Relaxed crystal structures

Sc2NbC2 (P-3m1), relaxed in r2SCAN:
{"group": "P-3m1", "cell": {"a": 3.234, "c": 8.042}, "sites": [["Nb", "1a", 0, 0, 0], ["C", "2d", "1/3", "2/3", 0.1604], ["Sc", "2d", "2/3", "1/3", 0.3143]]}

LiSc2NbC2 (P63/mmc), relaxed in r2SCAN:
{"group": "P6_3/mmc", "cell": {"a": 3.225, "c": 21.662}, "sites": [["Nb", "2a", 0, 0, 0], ["Li", "2b", 0, 0, 0.25], ["Sc", "4f", "1/3", "2/3", 0.1159], ["C", "4f", "2/3", "1/3", 0.06]]}

LiSc2MoC2 (P-6m2), relaxed in r2SCAN:
{"group": "P-6m2", "cell": {"a": 3.152, "c": 10.706}, "sites": [["Mo", "1a", 0, 0, 0], ["Li", "1b", 0, 0, 0.5], ["Sc", "2i", "2/3", "1/3", 0.2344], ["C", "2h", "1/3", "2/3", 0.1175]]}

LiSc2NbC2 (R-3m), relaxed in r2SCAN:
{"group": "R-3m", "cell": {"a": 3.228, "c": 32.045}, "sites": [["Nb", "3a", 0, 0, 0], ["Li", "3b", 0, 0, 0.5], ["Sc", "6c", 0, 0, 0.2551], ["C", "6c", 0, 0, 0.3739]]}

LiSc2NbC2 (R-3m), relaxed in r2SCAN:
{"group": "R-3m", "cell": {"a": 3.228, "c": 63.74}, "sites": [["Nb", "6c", 0, 0, 0.0629], ["Li", "6c", 0, 0, 0.1873], ["Sc", "6c", 0, 0, 0.31], ["Sc", "6c", 0, 0, 0.4357], ["C", "6c", 0, 0, 0.376], ["C", "6c", 0, 0, 0.25]]}
